Relaxed crystal structures

Sr7HgTa32O88 (C2), relaxed in r2SCAN:
{"group": "C2", "cell": {"a": 12.675, "b": 21.447, "c": 12.372, "beta": 90.15}, "sites": [["Hg", "2a", 0, 0.061, 0], ["Sr", "2a", 0, 0.4987, 0], ["Sr", "4c", 0.2512, 0.251, 0.0003], ["Sr", "4c", 0.25, 0.0825, 0.5012], ["Sr", "2b", 0, 0.3319, 0.5], ["Sr", "2b", 0, 0.8321, 0.5], ["Ta", "4c", 0.2582, 0.0825, -0.0034], ["Ta", "2a", 0, 0.3317, 0], ["Ta", "2a", 0, 0.8368, 0], ["Ta", "2b", 0, -0.0027, 0.5], ["Ta", "2b", 0, 0.4989, 0.5], ["Ta", "4c", 0.2509, 0.2508, 0.5007], ["Ta", "4c", 0.3408, 0.0063, 0.2508], ["Ta", "4c", 0.842, 0.0067, 0.2487], ["Ta", "4c", 0.5905, 0.2572, 0.2481], ["Ta", "4c", 0.0904, 0.2559, 0.2506], ["Ta", "4c", 0.0755, 0.917, 0.2469], ["Ta", "4c", 0.5768, 0.9164, 0.2494], ["Ta", "4c", 0.3255, 0.167, 0.2508], ["Ta", "4c", 0.8248, 0.1666, 0.2503], ["Ta", "4c", 0.0907, 0.0755, 0.2564], ["Ta", "4c", 0.5898, 0.0768, 0.2532], ["Ta", "4c", 0.3414, 0.3268, 0.2493], ["Ta", "4c", 0.8407, 0.3266, 0.2498], ["O", "4c", 0.3287, 0.024, 0.0957], ["O", "4c", 0.8231, 0.0257, 0.0967], ["O", "4c", 0.577, 0.2748, 0.0956], ["O", "4c", 0.077, 0.2735, 0.0953], ["O", "4c", 0.1275, 0.0723, 0.0957], ["O", "4c", 0.6207, 0.074, 0.0954], ["O", "4c", 0.376, 0.3238, 0.0956], ["O", "4c", 0.8754, 0.3231, 0.0956], ["O", "4c", 0.2986, 0.1504, 0.0967], ["O", "4c", 0.7972, 0.1512, 0.096], ["O", "4c", 0.5498, 0.4011, 0.0975], ["O", "4c", 0.0487, 0.4005, 0.0964], ["O", "4c", 0.0004, 0, 0.2207], ["O", "4c", 0.4999, -0.0007, 0.2167], ["O", "4c", 0.2497, 0.2493, 0.2156], ["O", "4c", 0.7498, 0.2492, 0.2159], ["O", "4c", 0.2498, 0.084, 0.2836], ["O", "4c", 0.7496, 0.084, 0.2846], ["O", "4c", 0.5002, 0.3344, 0.2843], ["O", "4c", 0, 0.3339, 0.2839], ["O", "4c", 0.4376, 0.1037, 0.2507], ["O", "4c", 0.9377, 0.1039, 0.2477], ["O", "4c", 0.6883, 0.3537, 0.2486], ["O", "4c", 0.1887, 0.3539, 0.2485], ["O", "4c", 0.8663, 0.9168, 0.2498], ["O", "4c", 0.3651, 0.9166, 0.2498], ["O", "4c", 0.1153, 0.1661, 0.2506], ["O", "4c", 0.6156, 0.1666, 0.2502], ["O", "4c", 0.1879, 0.9803, 0.253], ["O", "4c", 0.6877, 0.9798, 0.2516], ["O", "4c", 0.4376, 0.2299, 0.251], ["O", "4c", 0.9375, 0.2296, 0.2513], ["O", "4c", 0.0501, 0.9322, 0.4045], ["O", "4c", 0.549, 0.9319, 0.404], ["O", "4c", 0.2984, 0.1821, 0.404], ["O", "4c", 0.7986, 0.1823, 0.4038], ["O", "4c", 0.077, 0.0607, 0.4068], ["O", "4c", 0.5767, 0.0593, 0.4056], ["O", "4c", 0.3273, 0.3089, 0.4041], ["O", "4c", 0.8274, 0.309, 0.4046], ["O", "4c", 0.876, 0.01, 0.4046], ["O", "4c", 0.3755, 0.0097, 0.4047], ["O", "4c", 0.1257, 0.26, 0.4039], ["O", "4c", 0.6257, 0.2602, 0.404]]}

Sr7BeTa32O88 (C2), no spin, relaxed in r2SCAN:
{"group": "C2", "cell": {"a": 12.334, "b": 22.006, "c": 12.339, "beta": 90.24}, "sites": [["Be", "2a", 0, 0.0626, 0], ["Sr", "2a", 0, 0.5, 0], ["Sr", "4c", 0.2503, 0.249, -0.0003], ["Sr", "4c", 0.2486, 0.084, 0.4997], ["Sr", "2b", 0, 0.3343, 0.5], ["Sr", "2b", 0, 0.8339, 0.5], ["Ta", "4c", 0.2452, 0.0826, -0.004], ["Ta", "2a", 0, 0.3337, 0], ["Ta", "2a", 0, 0.837, 0], ["Ta", "2b", 0, -0.0036, 0.5], ["Ta", "2b", 0, 0.499, 0.5], ["Ta", "4c", 0.251, 0.2494, 0.5], ["Ta", "4c", 0.3358, 0.0047, 0.2491], ["Ta", "4c", 0.8384, 0.0046, 0.2495], ["Ta", "4c", 0.585, 0.255, 0.2481], ["Ta", "4c", 0.0858, 0.2543, 0.2502], ["Ta", "4c", 0.0667, 0.9168, 0.2471], ["Ta", "4c", 0.5665, 0.9168, 0.2487], ["Ta", "4c", 0.3147, 0.1665, 0.249], ["Ta", "4c", 0.8145, 0.1671, 0.2516], ["Ta", "4c", 0.0827, 0.078, 0.2525], ["Ta", "4c", 0.5868, 0.0781, 0.2511], ["Ta", "4c", 0.3364, 0.3287, 0.2489], ["Ta", "4c", 0.8367, 0.3282, 0.2503], ["O", "4c", 0.3192, 0.0257, 0.0943], ["O", "4c", 0.8398, 0.0291, 0.0979], ["O", "4c", 0.5772, 0.2759, 0.096], ["O", "4c", 0.0771, 0.2764, 0.0962], ["O", "4c", 0.0922, 0.0767, 0.0805], ["O", "4c", 0.6284, 0.0739, 0.0952], ["O", "4c", 0.3722, 0.3246, 0.0954], ["O", "4c", 0.8722, 0.3244, 0.0959], ["O", "4c", 0.2887, 0.1487, 0.0953], ["O", "4c", 0.8012, 0.1516, 0.0965], ["O", "4c", 0.5509, 0.4, 0.0967], ["O", "4c", 0.0494, 0.4015, 0.0944], ["O", "4c", 0.0016, 0.0005, 0.2241], ["O", "4c", 0.4994, 0.0012, 0.2125], ["O", "4c", 0.2496, 0.2505, 0.2152], ["O", "4c", 0.749, 0.2505, 0.2167], ["O", "4c", 0.2467, 0.0823, 0.2799], ["O", "4c", 0.7505, 0.0825, 0.2845], ["O", "4c", 0.5001, 0.3326, 0.2839], ["O", "4c", 0.0006, 0.3332, 0.2844], ["O", "4c", 0.4385, 0.107, 0.2485], ["O", "4c", 0.9392, 0.1089, 0.2555], ["O", "4c", 0.6911, 0.3578, 0.2526], ["O", "4c", 0.1902, 0.3586, 0.2514], ["O", "4c", 0.8796, 0.9166, 0.2502], ["O", "4c", 0.3811, 0.9169, 0.2498], ["O", "4c", 0.1274, 0.1666, 0.2487], ["O", "4c", 0.6293, 0.166, 0.2494], ["O", "4c", 0.1912, 0.9745, 0.2488], ["O", "4c", 0.6896, 0.9764, 0.2453], ["O", "4c", 0.4392, 0.2245, 0.2458], ["O", "4c", 0.9381, 0.2264, 0.2492], ["O", "4c", 0.0516, 0.932, 0.4063], ["O", "4c", 0.5501, 0.9333, 0.4049], ["O", "4c", 0.2982, 0.1815, 0.4033], ["O", "4c", 0.799, 0.182, 0.4067], ["O", "4c", 0.0759, 0.0585, 0.4035], ["O", "4c", 0.5773, 0.0577, 0.4034], ["O", "4c", 0.328, 0.3062, 0.4027], ["O", "4c", 0.8274, 0.3066, 0.4046], ["O", "4c", 0.8721, 0.0086, 0.4051], ["O", "4c", 0.3725, 0.0099, 0.4033], ["O", "4c", 0.1223, 0.259, 0.4036], ["O", "4c", 0.622, 0.2583, 0.4041]]}

Sr7BeTa32O88 (P1), relaxed in r2SCAN:
{"group": "P1", "cell": {"a": 12.607, "b": 12.38, "c": 12.346, "alpha": 90.12, "beta": 89.91, "gamma": 119.49}, "sites": [["Be", "1a", 0.2259, 0.3515, 0.151], ["Sr", "1a", 0.6662, 0.3321, 0.2505], ["Sr", "1a", 0.1681, 0.8338, 0.2491], ["Sr", "1a", 0.6634, 0.8318, 0.2508], ["Sr", "1a", 0.3356, 0.1688, 0.7507], ["Sr", "1a", 0.8337, 0.1661, 0.7491], ["Sr", "1a", 0.3337, 0.6681, 0.7483], ["Sr", "1a", 0.8356, 0.668, 0.7485], ["Ta", "1a", 0.161, 0.3308, 0.7457], ["Ta", "1a", 0.6667, 0.3321, 0.7498], ["Ta", "1a", 0.1664, 0.8349, 0.7497], ["Ta", "1a", 0.6643, 0.8331, 0.7489], ["Ta", "1a", 0.3355, 0.1766, 0.2532], ["Ta", "1a", 0.8423, 0.1708, 0.2495], ["Ta", "1a", 0.3275, 0.6544, 0.2514], ["Ta", "1a", 0.8345, 0.6674, 0.2515], ["Ta", "1a", 0.3258, 0.0016, 0.0016], ["Ta", "1a", 0.8212, -0.0013, 0.0003], ["Ta", "1a", 0.335, 0.5055, 0.9902], ["Ta", "1a", 0.8176, 0.4991, 0], ["Ta", "1a", -0.0028, 0.3208, 0.0004], ["Ta", "1a", 0.5022, 0.3189, -0.0004], ["Ta", "1a", 0, 0.8152, 0.0013], ["Ta", "1a", 0.5005, 0.8194, 0.0014], ["Ta", "1a", 0.171, 0.1707, 0.9965], ["Ta", "1a", 0.6801, 0.1782, 0.0018], ["Ta", "1a", 0.1736, 0.6741, -0.0004], ["Ta", "1a", 0.6847, 0.6824, -0.0007], ["Ta", "1a", 0.1783, 0.0021, 0.4985], ["Ta", "1a", 0.6757, 0.0016, 0.4973], ["Ta", "1a", 0.1764, 0.499, 0.4981], ["Ta", "1a", 0.6749, 0.5005, 0.5005], ["Ta", "1a", 0.0011, 0.1828, 0.4962], ["Ta", "1a", 0.4994, 0.1829, 0.5004], ["Ta", "1a", 0.0007, 0.6829, 0.4994], ["Ta", "1a", 0.4996, 0.6825, 0.4996], ["Ta", "1a", 0.3213, 0.3246, 0.5007], ["Ta", "1a", 0.8245, 0.325, 0.499], ["Ta", "1a", 0.321, 0.8216, 0.4986], ["Ta", "1a", 0.8245, 0.8254, 0.5005], ["O", "1a", 0.1708, 0.3381, 0.0306], ["O", "1a", 0.6669, 0.3335, 0.036], ["O", "1a", 0.1687, 0.8342, 0.0354], ["O", "1a", 0.6676, 0.8348, 0.036], ["O", "1a", 0.1674, 0.3328, 0.4746], ["O", "1a", 0.6675, 0.3329, 0.4652], ["O", "1a", 0.1684, 0.8341, 0.4624], ["O", "1a", 0.6671, 0.8332, 0.4657], ["O", "1a", 0.3326, 0.1666, 0.5347], ["O", "1a", 0.8322, 0.1652, 0.5327], ["O", "1a", 0.3313, 0.6645, 0.5344], ["O", "1a", 0.8328, 0.6658, 0.5343], ["O", "1a", 0.3316, 0.1688, 0.9683], ["O", "1a", 0.8324, 0.1662, 0.9649], ["O", "1a", 0.3317, 0.6661, 0.9665], ["O", "1a", 0.8345, 0.6677, 0.9627], ["O", "1a", 0.1152, -0.0019, 0.0064], ["O", "1a", 0.621, 0, 0.0038], ["O", "1a", 0.1093, 0.4993, -0.0034], ["O", "1a", 0.6296, 0.5024, 0.0006], ["O", "1a", -0.0018, 0.1252, 0.0005], ["O", "1a", 0.5008, 0.1299, 0.0015], ["O", "1a", -0.0022, 0.6304, 0.0005], ["O", "1a", 0.5053, 0.6315, -0.0033], ["O", "1a", 0.3935, 0.3903, -0.0075], ["O", "1a", 0.8743, 0.3767, -0.0014], ["O", "1a", 0.3845, 0.8839, 0.0051], ["O", "1a", 0.8753, 0.8744, -0.0014], ["O", "1a", 0.3792, 0.0001, 0.4972], ["O", "1a", 0.8838, 0.0001, 0.5014], ["O", "1a", 0.3813, 0.5008, 0.5046], ["O", "1a", 0.8835, 0.5012, 0.5009], ["O", "1a", 0.0001, 0.3717, 0.5008], ["O", "1a", 0.5001, 0.3709, 0.5013], ["O", "1a", 0.0013, 0.8704, 0.5005], ["O", "1a", 0.4979, 0.8694, 0.4972], ["O", "1a", 0.1195, 0.119, 0.4995], ["O", "1a", 0.6159, 0.1176, 0.4972], ["O", "1a", 0.1212, 0.6219, 0.498], ["O", "1a", 0.6176, 0.6188, 0.499], ["O", "1a", 0.0289, 0.2138, 0.6559], ["O", "1a", 0.5309, 0.2151, 0.6543], ["O", "1a", 0.0332, 0.7177, 0.655], ["O", "1a", 0.5299, 0.7163, 0.6551], ["O", "1a", 0.2805, 0.3117, 0.6571], ["O", "1a", 0.7806, 0.3119, 0.653], ["O", "1a", 0.2824, 0.8149, 0.6526], ["O", "1a", 0.7802, 0.813, 0.6538], ["O", "1a", 0.1821, 0.4693, 0.6566], ["O", "1a", 0.6851, 0.4692, 0.654], ["O", "1a", 0.1867, 0.9706, 0.6542], ["O", "1a", 0.6836, 0.969, 0.6531], ["O", "1a", 0.4691, 0.2876, 0.1548], ["O", "1a", 0.9712, 0.2839, 0.1522], ["O", "1a", 0.4631, 0.7674, 0.1522], ["O", "1a", 0.9692, 0.7841, 0.1554], ["O", "1a", 0.2274, 0.2239, 0.1536], ["O", "1a", 0.7214, 0.1885, 0.154], ["O", "1a", 0.2173, 0.6785, 0.1529], ["O", "1a", 0.7205, 0.6879, 0.1542], ["O", "1a", 0.3067, 0.0379, 0.152], ["O", "1a", 0.8154, 0.0307, 0.1544], ["O", "1a", 0.3054, 0.4993, 0.1556], ["O", "1a", 0.8155, 0.531, 0.1546], ["O", "1a", 0.2184, 0.0356, 0.3444], ["O", "1a", 0.7198, 0.0325, 0.3457], ["O", "1a", 0.2162, 0.5262, 0.3469], ["O", "1a", 0.7192, 0.532, 0.3465], ["O", "1a", 0.3173, 0.2893, 0.3484], ["O", "1a", 0.8171, 0.2855, 0.3453], ["O", "1a", 0.314, 0.7766, 0.3431], ["O", "1a", 0.8152, 0.7853, 0.3462], ["O", "1a", 0.4664, 0.1877, 0.3436], ["O", "1a", 0.9682, 0.1828, 0.346], ["O", "1a", 0.4659, 0.6796, 0.3446], ["O", "1a", 0.9698, 0.6857, 0.3446], ["O", "1a", 0.2844, 0.4682, 0.844], ["O", "1a", 0.7817, 0.4678, 0.8448], ["O", "1a", 0.2818, 0.97, 0.8488], ["O", "1a", 0.7795, 0.9677, 0.8464], ["O", "1a", 0.1819, 0.2129, 0.8477], ["O", "1a", 0.6847, 0.2151, 0.846], ["O", "1a", 0.1867, 0.7175, 0.8464], ["O", "1a", 0.6861, 0.7166, 0.8448], ["O", "1a", 0.0315, 0.3131, 0.8465], ["O", "1a", 0.532, 0.3142, 0.8451], ["O", "1a", 0.0334, 0.8177, 0.8455], ["O", "1a", 0.5301, 0.8141, 0.8467]]}

Sr7AuTa32O88 (C2), relaxed in r2SCAN:
{"group": "C2", "cell": {"a": 12.434, "b": 21.841, "c": 12.374, "beta": 89.92}, "sites": [["Au", "2a", 0, 0.0538, 0], ["Sr", "2a", 0, 0.4984, 0], ["Sr", "4c", 0.251, 0.2502, 0.0002], ["Sr", "4c", 0.2501, 0.0836, 0.5016], ["Sr", "2b", 0, 0.3337, 0.5], ["Sr", "2b", 0, 0.8332, 0.5], ["Ta", "4c", 0.2542, 0.084, -0.0006], ["Ta", "2a", 0, 0.3329, 0], ["Ta", "2a", 0, 0.8374, 0], ["Ta", "2b", 0, -0.0038, 0.5], ["Ta", "2b", 0, 0.4986, 0.5], ["Ta", "4c", 0.2507, 0.2501, 0.5012], ["Ta", "4c", 0.338, 0.0045, 0.2503], ["Ta", "4c", 0.8408, 0.0052, 0.2492], ["Ta", "4c", 0.5883, 0.2565, 0.2479], ["Ta", "4c", 0.0883, 0.2557, 0.2507], ["Ta", "4c", 0.0691, 0.9171, 0.2467], ["Ta", "4c", 0.5706, 0.9167, 0.2488], ["Ta", "4c", 0.3182, 0.1672, 0.2515], ["Ta", "4c", 0.8183, 0.1669, 0.2497], ["Ta", "4c", 0.0875, 0.0781, 0.2574], ["Ta", "4c", 0.5873, 0.0788, 0.2521], ["Ta", "4c", 0.3395, 0.3277, 0.2497], ["Ta", "4c", 0.8386, 0.3276, 0.25], ["O", "4c", 0.3293, 0.0259, 0.0966], ["O", "4c", 0.8381, 0.0302, 0.0948], ["O", "4c", 0.5773, 0.2761, 0.096], ["O", "4c", 0.0776, 0.2758, 0.096], ["O", "4c", 0.1266, 0.0694, 0.1006], ["O", "4c", 0.6244, 0.0729, 0.0959], ["O", "4c", 0.374, 0.3245, 0.0958], ["O", "4c", 0.8734, 0.324, 0.0958], ["O", "4c", 0.2967, 0.1503, 0.0958], ["O", "4c", 0.7981, 0.1516, 0.0947], ["O", "4c", 0.5513, 0.4006, 0.0967], ["O", "4c", 0.0492, 0.4009, 0.0954], ["O", "4c", 0.0023, 0.0011, 0.2245], ["O", "4c", 0.5015, 0.0007, 0.2167], ["O", "4c", 0.2502, 0.2503, 0.2151], ["O", "4c", 0.7505, 0.2502, 0.2155], ["O", "4c", 0.2506, 0.0829, 0.2844], ["O", "4c", 0.7507, 0.0828, 0.2832], ["O", "4c", 0.5009, 0.3334, 0.2849], ["O", "4c", 0.0011, 0.3333, 0.2846], ["O", "4c", 0.4402, 0.108, 0.2504], ["O", "4c", 0.9405, 0.1081, 0.2525], ["O", "4c", 0.6901, 0.3557, 0.2508], ["O", "4c", 0.1904, 0.3562, 0.2508], ["O", "4c", 0.8787, 0.9165, 0.2491], ["O", "4c", 0.3783, 0.9164, 0.2497], ["O", "4c", 0.1274, 0.1669, 0.2507], ["O", "4c", 0.627, 0.1669, 0.2493], ["O", "4c", 0.1922, 0.9751, 0.252], ["O", "4c", 0.6925, 0.9758, 0.2447], ["O", "4c", 0.4386, 0.2279, 0.2491], ["O", "4c", 0.9391, 0.2276, 0.2491], ["O", "4c", 0.0507, 0.9318, 0.4056], ["O", "4c", 0.5508, 0.9327, 0.4045], ["O", "4c", 0.299, 0.1821, 0.4048], ["O", "4c", 0.7984, 0.1822, 0.4041], ["O", "4c", 0.0782, 0.0587, 0.4077], ["O", "4c", 0.5776, 0.058, 0.4037], ["O", "4c", 0.3276, 0.3073, 0.4038], ["O", "4c", 0.828, 0.3075, 0.4043], ["O", "4c", 0.8736, 0.0086, 0.4035], ["O", "4c", 0.3742, 0.0095, 0.4044], ["O", "4c", 0.1236, 0.2593, 0.4041], ["O", "4c", 0.6238, 0.2593, 0.4038]]}

Sr7PtTa32O88 (P1), no spin, relaxed in r2SCAN:
{"group": "P1", "cell": {"a": 12.571, "b": 12.475, "c": 12.334, "alpha": 89.75, "beta": 90.14, "gamma": 119.65}, "sites": [["Pt", "1a", 0.2472, 0.3397, 0.1876], ["Sr", "1a", 0.6662, 0.3326, 0.2497], ["Sr", "1a", 0.1658, 0.8344, 0.2501], ["Sr", "1a", 0.6651, 0.833, 0.2513], ["Sr", "1a", 0.3349, 0.1699, 0.7489], ["Sr", "1a", 0.8347, 0.166, 0.7497], ["Sr", "1a", 0.3327, 0.6669, 0.7505], ["Sr", "1a", 0.833, 0.6662, 0.7468], ["Ta", "1a", 0.1635, 0.3338, 0.7479], ["Ta", "1a", 0.669, 0.3328, 0.7492], ["Ta", "1a", 0.1657, 0.8344, 0.7495], ["Ta", "1a", 0.6645, 0.8329, 0.7486], ["Ta", "1a", 0.3358, 0.1665, 0.2488], ["Ta", "1a", 0.84, 0.1689, 0.2496], ["Ta", "1a", 0.3304, 0.6658, 0.2526], ["Ta", "1a", 0.8334, 0.667, 0.2519], ["Ta", "1a", 0.3265, 0.0006, -0.0018], ["Ta", "1a", 0.8169, -0.0025, 0.0001], ["Ta", "1a", 0.3342, 0.5015, 0.9976], ["Ta", "1a", 0.8151, 0.4991, 0.0004], ["Ta", "1a", -0.0022, 0.3268, 0.0028], ["Ta", "1a", 0.5026, 0.32, -0.0035], ["Ta", "1a", -0.0021, 0.8118, -0.0003], ["Ta", "1a", 0.4994, 0.8175, 0.001], ["Ta", "1a", 0.1639, 0.1611, 0.9945], ["Ta", "1a", 0.6801, 0.1764, 0.0012], ["Ta", "1a", 0.1762, 0.6773, 0.0006], ["Ta", "1a", 0.6859, 0.684, -0.0005], ["Ta", "1a", 0.1791, 0.0019, 0.4996], ["Ta", "1a", 0.6761, 0.0008, 0.498], ["Ta", "1a", 0.1801, 0.5007, 0.4971], ["Ta", "1a", 0.6717, 0.4997, 0.4994], ["Ta", "1a", 0.0008, 0.184, 0.4967], ["Ta", "1a", 0.5006, 0.182, 0.5009], ["Ta", "1a", -0.0001, 0.6785, 0.5], ["Ta", "1a", 0.4981, 0.6803, 0.5002], ["Ta", "1a", 0.3151, 0.3205, 0.4966], ["Ta", "1a", 0.8247, 0.3243, 0.498], ["Ta", "1a", 0.3216, 0.8237, 0.5005], ["Ta", "1a", 0.8264, 0.8277, 0.5004], ["O", "1a", 0.1752, 0.3346, 0.0389], ["O", "1a", 0.6664, 0.3317, 0.0346], ["O", "1a", 0.1683, 0.8344, 0.034], ["O", "1a", 0.667, 0.8337, 0.0368], ["O", "1a", 0.1657, 0.3343, 0.4685], ["O", "1a", 0.6668, 0.3339, 0.4652], ["O", "1a", 0.1668, 0.8344, 0.4655], ["O", "1a", 0.6669, 0.8332, 0.4671], ["O", "1a", 0.3326, 0.1688, 0.5311], ["O", "1a", 0.832, 0.166, 0.5335], ["O", "1a", 0.3322, 0.6672, 0.5359], ["O", "1a", 0.8319, 0.6662, 0.5322], ["O", "1a", 0.3316, 0.1675, 0.9691], ["O", "1a", 0.8335, 0.1666, 0.9654], ["O", "1a", 0.3316, 0.6638, 0.9691], ["O", "1a", 0.8338, 0.6661, 0.9606], ["O", "1a", 0.1146, -0.0076, -0.0049], ["O", "1a", 0.6244, -0.0014, 0.0009], ["O", "1a", 0.1126, 0.5007, 0.0017], ["O", "1a", 0.6345, 0.5024, 0.0007], ["O", "1a", -0.0046, 0.1168, -0.0024], ["O", "1a", 0.5013, 0.1241, -0.0022], ["O", "1a", -0.002, 0.6294, 0.0004], ["O", "1a", 0.5059, 0.6313, 0.0015], ["O", "1a", 0.4008, 0.3943, -0.0145], ["O", "1a", 0.8742, 0.3774, -0.0016], ["O", "1a", 0.3819, 0.8798, -0.0008], ["O", "1a", 0.8704, 0.869, -0.0008], ["O", "1a", 0.3769, 0.0017, 0.5007], ["O", "1a", 0.8826, 0.0024, 0.5012], ["O", "1a", 0.3726, 0.4996, 0.4999], ["O", "1a", 0.8832, 0.5003, 0.5002], ["O", "1a", 0.0006, 0.3729, 0.5008], ["O", "1a", 0.4959, 0.373, 0.4949], ["O", "1a", 0.0021, 0.8787, 0.5005], ["O", "1a", 0.4986, 0.8746, 0.4996], ["O", "1a", 0.1259, 0.1272, 0.4976], ["O", "1a", 0.6172, 0.1192, 0.4976], ["O", "1a", 0.1216, 0.6221, 0.5006], ["O", "1a", 0.6127, 0.6157, 0.4998], ["O", "1a", 0.0315, 0.2171, 0.6562], ["O", "1a", 0.5305, 0.2168, 0.6535], ["O", "1a", 0.032, 0.7187, 0.654], ["O", "1a", 0.5296, 0.7164, 0.6552], ["O", "1a", 0.2826, 0.3159, 0.6521], ["O", "1a", 0.7816, 0.3124, 0.6526], ["O", "1a", 0.2821, 0.8148, 0.6547], ["O", "1a", 0.7812, 0.8132, 0.6533], ["O", "1a", 0.1845, 0.4697, 0.657], ["O", "1a", 0.6838, 0.4681, 0.6521], ["O", "1a", 0.187, 0.9718, 0.6545], ["O", "1a", 0.6849, 0.9691, 0.6536], ["O", "1a", 0.4666, 0.282, 0.1512], ["O", "1a", 0.9667, 0.2817, 0.151], ["O", "1a", 0.4669, 0.7796, 0.1544], ["O", "1a", 0.9682, 0.7827, 0.1545], ["O", "1a", 0.1964, 0.1643, 0.1578], ["O", "1a", 0.7174, 0.1858, 0.1539], ["O", "1a", 0.2179, 0.6873, 0.1542], ["O", "1a", 0.7184, 0.6858, 0.1551], ["O", "1a", 0.3146, 0.0321, 0.153], ["O", "1a", 0.8148, 0.0307, 0.1547], ["O", "1a", 0.3132, 0.5264, 0.1591], ["O", "1a", 0.8159, 0.5314, 0.1549], ["O", "1a", 0.2202, 0.0342, 0.3458], ["O", "1a", 0.7175, 0.0314, 0.3457], ["O", "1a", 0.2171, 0.5362, 0.3476], ["O", "1a", 0.7174, 0.5314, 0.3458], ["O", "1a", 0.3138, 0.2974, 0.3303], ["O", "1a", 0.8151, 0.284, 0.3448], ["O", "1a", 0.3144, 0.7854, 0.3458], ["O", "1a", 0.8146, 0.7843, 0.3465], ["O", "1a", 0.4667, 0.1873, 0.3441], ["O", "1a", 0.9663, 0.183, 0.3463], ["O", "1a", 0.4679, 0.6869, 0.3464], ["O", "1a", 0.9698, 0.6869, 0.3457], ["O", "1a", 0.2825, 0.4685, 0.8493], ["O", "1a", 0.7826, 0.4677, 0.8435], ["O", "1a", 0.2826, 0.9706, 0.8462], ["O", "1a", 0.7801, 0.9671, 0.8457], ["O", "1a", 0.1839, 0.2138, 0.8462], ["O", "1a", 0.6865, 0.2162, 0.8452], ["O", "1a", 0.1868, 0.7185, 0.8468], ["O", "1a", 0.6847, 0.7159, 0.8447], ["O", "1a", 0.034, 0.3142, 0.8496], ["O", "1a", 0.5322, 0.3126, 0.8434], ["O", "1a", 0.031, 0.8141, 0.8436], ["O", "1a", 0.5303, 0.813, 0.8461]]}

Sr7BeTa32O88 (P3), relaxed in r2SCAN:
{"group": "P3", "cell": {"a": 12.497, "c": 12.353}, "sites": [["Be", "1a", 0, 0, 0.1505], ["Sr", "3d", 0.4999, -0.0025, 0.2501], ["Sr", "3d", 0.168, 0.8339, 0.7496], ["Sr", "1c", "2/3", "1/3", 0.7495], ["Ta", "1a", 0, 0, 0.7477], ["Ta", "3d", 0.5006, -0.0017, 0.7493], ["Ta", "3d", 0.1609, 0.8454, 0.251], ["Ta", "1c", "2/3", "1/3", 0.2511], ["Ta", "3d", 0.1631, 0.1687, 0.9959], ["Ta", "3d", 0.6489, 0.167, 0.0004], ["Ta", "3d", 0.1548, 0.6684, 0.0029], ["Ta", "3d", 0.6538, 0.665, 0], ["Ta", "3d", 0.1566, 0.9924, 0.501], ["Ta", "3d", 0.6537, 0.987, 0.4982], ["Ta", "3d", 0.154, 0.4856, 0.4976], ["Ta", "3d", 0.6526, 0.486, 0.5001], ["O", "1a", 0, 0, 0.0182], ["O", "3d", 0.4987, -0.0014, 0.0379], ["O", "1a", 0, 0, 0.4799], ["O", "3d", 0.4995, -0.0014, 0.4621], ["O", "3d", 0.1662, 0.8346, 0.534], ["O", "1c", "2/3", "1/3", 0.5374], ["O", "3d", 0.1659, 0.8351, 0.9674], ["O", "1c", "2/3", "1/3", 0.9611], ["O", "3d", 0.2238, 0.0545, 0.9946], ["O", "3d", 0.7071, 0.0444, 0.0024], ["O", "3d", 0.2105, 0.5437, 0.0065], ["O", "3d", 0.7031, 0.5344, -0.0002], ["O", "3d", 0.2169, 0.1685, 0.5041], ["O", "3d", 0.7062, 0.167, 0.4999], ["O", "3d", 0.21, 0.6671, 0.4948], ["O", "3d", 0.7084, 0.6641, 0.5011], ["O", "3d", 0.1151, 0.1591, 0.1536], ["O", "3d", 0.6483, 0.198, 0.1551], ["O", "3d", 0.1368, 0.7065, 0.1527], ["O", "3d", 0.6556, 0.7017, 0.1546], ["O", "3d", 0.1457, 0.9552, 0.3495], ["O", "3d", 0.6558, 0.9529, 0.3442], ["O", "3d", 0.1438, 0.4392, 0.3435], ["O", "3d", 0.6478, 0.4504, 0.3455], ["O", "3d", 0.1185, 0.9818, 0.658], ["O", "3d", 0.6151, 0.9783, 0.6539], ["O", "3d", 0.1184, 0.483, 0.6523], ["O", "3d", 0.6151, 0.4815, 0.6551], ["O", "3d", 0.119, 0.1362, 0.8459], ["O", "3d", 0.6169, 0.1335, 0.8451], ["O", "3d", 0.1175, 0.6373, 0.8487], ["O", "3d", 0.6134, 0.6352, 0.8463]]}
